Relaxed structures from a DFT study of CH3CH2CH2CH adsorbed on N/Ti-terminated TiN(100)

They can include metastable forms and reference structures, such as a clean host or a free molecule. Learned potentials proposed many of the starting structures, and made any amorphous part.

A slab (C4H8N48Ti48), relaxed in rev-vdW-DF2 with the first 48 atoms held:
108
Lattice="10.7848 0 0 -4.148 9.9552 0 0 0 25" pbc="T T F"
N 0.01 0 6
Ti 2.084 0.415 6
N 4.158 0.83 6
Ti 6.232 1.244 6
N 8.306 1.659 6
Ti -0.405 2.074 6
N 1.669 2.489 6
Ti 3.743 2.904 6
N 5.817 3.318 6
Ti 7.891 3.733 6
N -0.82 4.148 6
Ti 1.254 4.563 6
N 3.328 4.978 6
Ti 5.402 5.392 6
N 7.476 5.807 6
Ti -1.234 6.222 6
N 0.84 6.637 6
Ti 2.914 7.052 6
N 4.988 7.466 6
Ti 7.062 7.881 6
N -1.649 8.296 6
Ti 0.425 8.711 6
N 2.499 9.126 6
Ti 4.573 9.54 6
Ti 0.01 0 8.115
N 2.084 0.415 8.115
Ti 4.158 0.83 8.115
N 6.232 1.244 8.115
Ti 8.306 1.659 8.115
N -0.405 2.074 8.115
Ti 1.669 2.489 8.115
N 3.743 2.904 8.115
Ti 5.817 3.318 8.115
N 7.891 3.733 8.115
Ti -0.82 4.148 8.115
N 1.254 4.563 8.115
Ti 3.328 4.978 8.115
N 5.402 5.392 8.115
Ti 7.476 5.807 8.115
N -1.234 6.222 8.115
Ti 0.84 6.637 8.115
N 2.914 7.052 8.115
Ti 4.988 7.466 8.115
N 7.062 7.881 8.115
Ti -1.649 8.296 8.115
N 0.425 8.711 8.115
Ti 2.499 9.126 8.115
N 4.573 9.54 8.115
N 0.013 0.003 10.233
Ti 2.087 0.434 10.24
N 4.158 0.83 10.241
Ti 6.224 1.238 10.22
N 8.308 1.661 10.238
Ti -0.383 2.072 10.227
Ti 3.725 2.895 10.226
N 5.817 3.318 10.239
Ti 7.896 3.734 10.207
N -0.821 4.149 10.243
Ti 1.253 4.56 10.204
N 3.328 4.979 10.24
Ti 5.405 5.395 10.209
N 7.476 5.805 10.237
Ti -1.238 6.23 10.23
N 0.84 6.638 10.24
Ti 2.911 7.053 10.211
N 4.985 7.464 10.238
Ti 7.066 7.888 10.231
N -1.65 8.305 10.237
Ti 0.415 8.719 10.232
N 2.5 9.123 10.239
Ti 4.579 9.538 10.224
N 1.668 2.488 10.264
Ti 4.25 0.835 12.241
Ti 8.29 1.671 12.228
Ti 5.822 3.332 12.225
Ti -0.835 4.162 12.237
Ti 3.338 4.984 12.229
Ti 7.465 5.794 12.23
Ti 0.853 6.635 12.231
Ti 4.98 7.448 12.229
Ti -1.641 8.204 12.233
Ti 2.515 9.115 12.234
Ti 6.552 9.921 12.225
Ti 1.639 2.564 12.333
N 3.763 2.92 12.344
N 6.241 1.248 12.398
N -0.416 2.068 12.38
N 7.889 3.733 12.382
N 1.254 4.567 12.396
N 5.4 5.39 12.382
N -1.234 6.208 12.403
N 2.912 7.049 12.384
N 7.055 7.877 12.383
N 0.422 8.707 12.392
N 4.561 9.535 12.398
N 2.095 0.396 12.475
C 2.155 1.03 13.789
H 3.203 1.212 14.175
H -2.101 8.257 14.515
H 0.301 0.186 14.572
C 1.361 0.34 14.886
C -2.215 8.958 15.371
H 1.28 1.026 15.749
H -1.197 9.125 15.764
H 6.696 8.046 15.99
C -3.094 8.266 16.409
H -2.652 7.318 16.746
H -3.237 8.907 17.293

A slab (C4H8N48Ti48), relaxed in rev-vdW-DF2 with the first 48 atoms held:
108
Lattice="10.7848 0 0 -4.148 9.9552 0 0 0 25" pbc="T T F"
N 0.01 0 6
Ti 2.084 0.415 6
N 4.158 0.83 6
Ti 6.232 1.244 6
N 8.306 1.659 6
Ti -0.405 2.074 6
N 1.669 2.489 6
Ti 3.743 2.904 6
N 5.817 3.318 6
Ti 7.891 3.733 6
N -0.82 4.148 6
Ti 1.254 4.563 6
N 3.328 4.978 6
Ti 5.402 5.392 6
N 7.476 5.807 6
Ti -1.234 6.222 6
N 0.84 6.637 6
Ti 2.914 7.052 6
N 4.988 7.466 6
Ti 7.062 7.881 6
N -1.649 8.296 6
Ti 0.425 8.711 6
N 2.499 9.126 6
Ti 4.573 9.54 6
Ti 0.01 0 8.115
N 2.084 0.415 8.115
Ti 4.158 0.83 8.115
N 6.232 1.244 8.115
Ti 8.306 1.659 8.115
N -0.405 2.074 8.115
Ti 1.669 2.489 8.115
N 3.743 2.904 8.115
Ti 5.817 3.318 8.115
N 7.891 3.733 8.115
Ti -0.82 4.148 8.115
N 1.254 4.563 8.115
Ti 3.328 4.978 8.115
N 5.402 5.392 8.115
Ti 7.476 5.807 8.115
N -1.234 6.222 8.115
Ti 0.84 6.637 8.115
N 2.914 7.052 8.115
Ti 4.988 7.466 8.115
N 7.062 7.881 8.115
Ti -1.649 8.296 8.115
N 0.425 8.711 8.115
Ti 2.499 9.126 8.115
N 4.573 9.54 8.115
Ti 2.081 0.413 10.21
N 4.158 0.83 10.238
Ti 6.247 1.252 10.23
Ti -0.427 2.076 10.224
N 1.668 2.488 10.24
Ti 3.753 2.909 10.221
N 5.821 3.319 10.232
Ti 7.899 3.717 10.24
N -0.819 4.147 10.241
Ti 1.246 4.563 10.221
N 3.326 4.98 10.237
Ti 5.414 5.386 10.228
N 7.478 5.799 10.237
Ti -1.239 6.214 10.235
N 0.84 6.639 10.24
Ti 2.913 7.052 10.212
N 4.986 7.466 10.238
Ti 7.063 7.87 10.228
N -1.649 8.297 10.238
Ti 0.422 8.71 10.21
N 2.498 9.125 10.242
Ti 4.574 9.545 10.203
N -4.137 9.954 10.241
N 8.306 1.659 10.264
Ti 4.154 0.816 12.227
Ti 1.685 2.478 12.228
Ti 5.719 3.311 12.224
Ti -0.734 4.181 12.241
Ti 3.308 4.989 12.229
Ti 7.457 5.897 12.232
Ti 0.842 6.653 12.232
Ti 4.971 7.47 12.229
Ti -1.64 8.305 12.232
Ti 2.487 9.115 12.234
Ti -4.124 9.945 12.232
Ti 8.303 1.578 12.334
N -0.38 2.066 12.339
N 2.084 0.413 12.38
N 6.218 1.245 12.385
N 3.732 2.901 12.397
N 1.262 4.567 12.398
N 5.396 5.394 12.377
N -1.238 6.226 12.396
N 2.91 7.054 12.385
N 7.056 7.894 12.402
N 0.424 8.712 12.384
N 4.567 9.536 12.395
N 7.897 3.756 12.476
C 8.197 3.192 13.79
H 9.235 3.427 14.174
H 7.054 5.67 14.511
H 6.163 3.26 14.576
C 7.201 3.526 14.888
C 7.216 4.982 15.369
H 7.391 2.865 15.753
H 8.219 5.22 15.762
H 5.135 5.109 15.984
C 6.138 5.288 16.404
H 6.182 6.335 16.737
H 6.25 4.646 17.291

A slab (C4H8N48Ti48), relaxed in rev-vdW-DF2 with the first 48 atoms held:
108
Lattice="10.7848 0 0 -4.148 9.9552 0 0 0 25" pbc="T T F"
N 0.01 0 6
Ti 2.084 0.415 6
N 4.158 0.83 6
Ti 6.232 1.244 6
N 8.306 1.659 6
Ti -0.405 2.074 6
N 1.669 2.489 6
Ti 3.743 2.904 6
N 5.817 3.318 6
Ti 7.891 3.733 6
N -0.82 4.148 6
Ti 1.254 4.563 6
N 3.328 4.978 6
Ti 5.402 5.392 6
N 7.476 5.807 6
Ti -1.234 6.222 6
N 0.84 6.637 6
Ti 2.914 7.052 6
N 4.988 7.466 6
Ti 7.062 7.881 6
N -1.649 8.296 6
Ti 0.425 8.711 6
N 2.499 9.126 6
Ti 4.573 9.54 6
Ti 0.01 0 8.115
N 2.084 0.415 8.115
Ti 4.158 0.83 8.115
N 6.232 1.244 8.115
Ti 8.306 1.659 8.115
N -0.405 2.074 8.115
Ti 1.669 2.489 8.115
N 3.743 2.904 8.115
Ti 5.817 3.318 8.115
N 7.891 3.733 8.115
Ti -0.82 4.148 8.115
N 1.254 4.563 8.115
Ti 3.328 4.978 8.115
N 5.402 5.392 8.115
Ti 7.476 5.807 8.115
N -1.234 6.222 8.115
Ti 0.84 6.637 8.115
N 2.914 7.052 8.115
Ti 4.988 7.466 8.115
N 7.062 7.881 8.115
Ti -1.649 8.296 8.115
N 0.425 8.711 8.115
Ti 2.499 9.126 8.115
N 4.573 9.54 8.115
N 0.01 0 10.239
Ti 2.09 0.416 10.207
N 4.157 0.831 10.243
Ti 6.23 1.241 10.205
N 8.305 1.661 10.24
Ti -0.402 2.077 10.209
N 1.669 2.486 10.237
Ti 3.739 2.911 10.23
N 5.817 3.32 10.24
Ti 7.888 3.735 10.21
N -0.822 4.146 10.238
Ti 1.259 4.569 10.23
N 3.328 4.986 10.238
Ti 5.393 5.401 10.233
N 7.478 5.805 10.239
Ti -1.228 6.22 10.224
N 0.842 6.639 10.235
Ti 2.917 7.071 10.24
N 4.988 7.467 10.24
Ti 7.054 7.875 10.22
N -1.646 8.297 10.238
Ti 0.447 8.709 10.227
Ti 4.555 9.531 10.226
N 2.497 9.125 10.265
Ti 0.015 0.014 12.225
Ti 4.142 0.843 12.237
Ti 8.316 1.666 12.228
Ti 1.657 2.475 12.23
Ti 5.831 3.317 12.232
Ti -0.827 4.13 12.229
Ti 3.333 4.884 12.233
Ti 7.493 5.797 12.234
Ti 0.746 6.602 12.226
Ti 5.079 7.472 12.241
Ti -1.665 8.307 12.228
Ti 2.467 9.2 12.334
N 4.593 9.56 12.339
N 2.082 0.415 12.382
N 6.232 1.248 12.396
N -0.407 2.072 12.382
N 3.744 2.889 12.403
N 7.89 3.731 12.384
N 1.247 4.558 12.381
N 5.399 5.388 12.393
N -1.245 6.216 12.397
N 7.071 7.885 12.398
N 0.415 8.704 12.383
N 2.926 7.033 12.48
C 3.015 7.671 13.79
H 4.067 7.892 14.138
H 2.811 4.897 14.547
H 1.193 6.849 14.633
C 2.262 6.983 14.915
H 4.968 6.042 15.251
C 2.825 5.628 15.386
H 2.23 7.669 15.78
C 4.224 5.705 15.989
H 2.127 5.192 16.122
H 4.548 4.72 16.354
H 4.247 6.405 16.838

A slab (C4H8N48Ti48), relaxed in rev-vdW-DF2 with the first 48 atoms held:
108
Lattice="10.7848 0 0 -4.148 9.9552 0 0 0 25" pbc="T T F"
N 0.01 0 6
Ti 2.084 0.415 6
N 4.158 0.83 6
Ti 6.232 1.244 6
N 8.306 1.659 6
Ti -0.405 2.074 6
N 1.669 2.489 6
Ti 3.743 2.904 6
N 5.817 3.318 6
Ti 7.891 3.733 6
N -0.82 4.148 6
Ti 1.254 4.563 6
N 3.328 4.978 6
Ti 5.402 5.392 6
N 7.476 5.807 6
Ti -1.234 6.222 6
N 0.84 6.637 6
Ti 2.914 7.052 6
N 4.988 7.466 6
Ti 7.062 7.881 6
N -1.649 8.296 6
Ti 0.425 8.711 6
N 2.499 9.126 6
Ti 4.573 9.54 6
Ti 0.01 0 8.115
N 2.084 0.415 8.115
Ti 4.158 0.83 8.115
N 6.232 1.244 8.115
Ti 8.306 1.659 8.115
N -0.405 2.074 8.115
Ti 1.669 2.489 8.115
N 3.743 2.904 8.115
Ti 5.817 3.318 8.115
N 7.891 3.733 8.115
Ti -0.82 4.148 8.115
N 1.254 4.563 8.115
Ti 3.328 4.978 8.115
N 5.402 5.392 8.115
Ti 7.476 5.807 8.115
N -1.234 6.222 8.115
Ti 0.84 6.637 8.115
N 2.914 7.052 8.115
Ti 4.988 7.466 8.115
N 7.062 7.881 8.115
Ti -1.649 8.296 8.115
N 0.425 8.711 8.115
Ti 2.499 9.126 8.115
N 4.573 9.54 8.115
N 0.01 0.001 10.238
Ti 2.081 0.414 10.21
N 4.157 0.829 10.242
Ti 6.233 1.249 10.203
N 8.307 1.657 10.241
Ti -0.407 2.072 10.21
N 1.669 2.489 10.238
Ti 3.758 2.911 10.23
Ti 7.87 3.735 10.223
N -0.821 4.147 10.24
Ti 1.265 4.568 10.22
N 3.332 4.978 10.234
Ti 5.411 5.376 10.24
N 7.477 5.806 10.24
Ti -1.243 6.222 10.221
N 0.838 6.639 10.236
Ti 2.925 7.046 10.227
N 4.99 7.459 10.238
Ti 7.057 7.872 10.236
N -1.649 8.299 10.24
Ti 0.424 8.712 10.212
N 2.497 9.125 10.238
Ti 4.574 9.529 10.228
N 5.817 3.318 10.265
Ti 0.019 0.009 12.233
Ti 4.146 0.819 12.234
Ti 8.32 1.648 12.231
Ti 1.665 2.475 12.228
Ti -0.804 4.136 12.227
Ti 3.231 4.971 12.225
Ti 7.562 5.84 12.241
Ti 0.819 6.649 12.229
Ti 4.965 7.555 12.233
Ti -1.647 8.312 12.232
Ti 2.482 9.13 12.228
Ti 5.813 3.236 12.334
N 7.917 3.723 12.334
N 2.083 0.415 12.384
N 6.226 1.24 12.396
N -0.404 2.072 12.38
N 3.73 2.905 12.387
N 1.244 4.561 12.396
N -1.227 6.226 12.398
N 2.907 7.053 12.375
N 7.057 7.885 12.399
N 0.421 8.714 12.384
N 4.567 9.552 12.402
N 5.409 5.415 12.482
C 5.735 4.856 13.791
H 6.79 5.058 14.141
H 3.735 4.91 14.63
H 4.477 7.333 14.55
C 4.772 5.197 14.915
H 6.907 7.106 15.264
C 4.768 6.663 15.389
H 5.004 4.549 15.78
C 6.087 7.13 15.998
H 3.953 6.796 16.123
H 6.005 8.164 16.364
H 6.374 6.492 16.848

A slab (C4H8N48Ti48), relaxed in rev-vdW-DF2 with the first 48 atoms held:
108
Lattice="10.7848 0 0 -4.148 9.9552 0 0 0 25" pbc="T T F"
N 0.01 0 6
Ti 2.084 0.415 6
N 4.158 0.83 6
Ti 6.232 1.244 6
N 8.306 1.659 6
Ti -0.405 2.074 6
N 1.669 2.489 6
Ti 3.743 2.904 6
N 5.817 3.318 6
Ti 7.891 3.733 6
N -0.82 4.148 6
Ti 1.254 4.563 6
N 3.328 4.978 6
Ti 5.402 5.392 6
N 7.476 5.807 6
Ti -1.234 6.222 6
N 0.84 6.637 6
Ti 2.914 7.052 6
N 4.988 7.466 6
Ti 7.062 7.881 6
N -1.649 8.296 6
Ti 0.425 8.711 6
N 2.499 9.126 6
Ti 4.573 9.54 6
Ti 0.01 0 8.115
N 2.084 0.415 8.115
Ti 4.158 0.83 8.115
N 6.232 1.244 8.115
Ti 8.306 1.659 8.115
N -0.405 2.074 8.115
Ti 1.669 2.489 8.115
N 3.743 2.904 8.115
Ti 5.817 3.318 8.115
N 7.891 3.733 8.115
Ti -0.82 4.148 8.115
N 1.254 4.563 8.115
Ti 3.328 4.978 8.115
N 5.402 5.392 8.115
Ti 7.476 5.807 8.115
N -1.234 6.222 8.115
Ti 0.84 6.637 8.115
N 2.914 7.052 8.115
Ti 4.988 7.466 8.115
N 7.062 7.881 8.115
Ti -1.649 8.296 8.115
N 0.425 8.711 8.115
Ti 2.499 9.126 8.115
N 4.573 9.54 8.115
N 0.009 0.001 10.242
Ti 2.082 0.413 10.204
N 4.158 0.832 10.24
Ti 6.236 1.248 10.209
N 8.306 1.657 10.237
Ti -0.409 2.078 10.227
N 1.67 2.491 10.24
Ti 3.742 2.906 10.212
N 5.814 3.316 10.238
Ti 7.892 3.739 10.23
N -0.82 4.155 10.24
Ti 1.247 4.572 10.229
N 3.33 4.976 10.239
Ti 5.409 5.39 10.225
N 7.479 5.809 10.234
Ti -1.233 6.243 10.237
N 0.839 6.637 10.241
Ti 2.904 7.045 10.221
N 4.99 7.468 10.239
Ti 7.084 7.879 10.227
Ti 0.408 8.702 10.226
N 2.499 9.125 10.239
Ti 4.578 9.541 10.208
N -1.65 8.296 10.261
Ti -0.005 0.012 12.236
Ti 4.168 0.838 12.228
Ti 8.295 1.646 12.231
Ti 1.683 2.489 12.231
Ti 5.812 3.301 12.231
Ti -0.812 4.052 12.226
Ti 3.344 4.968 12.235
Ti 7.384 5.771 12.228
Ti 0.929 6.643 12.241
Ti 4.971 7.478 12.228
Ti 2.503 9.139 12.226
Ti -1.672 8.373 12.329
N 0.444 8.726 12.348
N 2.085 0.421 12.394
N 6.23 1.242 12.382
N -0.404 2.062 12.4
N 3.742 2.902 12.384
N 7.891 3.727 12.39
N 1.247 4.559 12.395
N 5.391 5.387 12.398
N 2.922 7.055 12.398
N 7.051 7.878 12.375
N 4.572 9.54 12.382
N -1.23 6.202 12.478
C -1.19 6.844 13.788
H -0.148 6.98 14.206
H 7.666 6.146 14.536
C -2.056 6.216 14.872
H -1.743 5.173 15.09
H -2.191 9.032 15.311
H 7.022 8.299 15.695
C -2.721 8.399 16.04
C -2.058 7.029 16.172
H -1.012 7.15 16.509
H -2.567 6.445 16.956
H -2.732 8.929 17.004
